Relaxed structures from a DFT study of the gas-phase reaction MoH2Cp2 + Si(NH2)4 → MoH2(NHSi(NH2)3)Cp + CpH; second reactant: a molecular model of an amino group, surface modeled: silicon nitride

They can include metastable forms and fragments. Learned potentials proposed many of the starting structures.

A free molecule (5 C, 14 H, 1 Mo, 4 N and 1 Si atoms, singlet), relaxed in ωB97X-D3(BJ):
25
pbc="F F F"
Mo -0.165 0.211 -0.825
C -2.332 0.491 -1.762
H -2.958 -0.328 -2.113
C -2.286 0.985 -0.439
H -2.901 0.631 0.387
C -1.297 2.028 -0.376
H -1.087 2.668 0.48
C -0.716 2.141 -1.691
H 0.033 2.862 -2.012
C -1.359 1.171 -2.532
H -1.152 1.002 -3.586
H 0.684 0.095 -2.27
H -0.854 -1.275 -1.23
N 1.653 -0.348 -0.23
H 2.459 -0.477 -0.817
Si 1.425 -0.991 1.317
N -0.28 -0.491 1.386
H -0.954 -1.229 1.545
H -0.475 0.266 2.028
N 2.444 -0.293 2.492
H 2.894 0.594 2.34
H 2.531 -0.632 3.435
N 1.452 -2.681 1.614
H 0.905 -3.288 1.02
H 2.336 -3.113 1.839
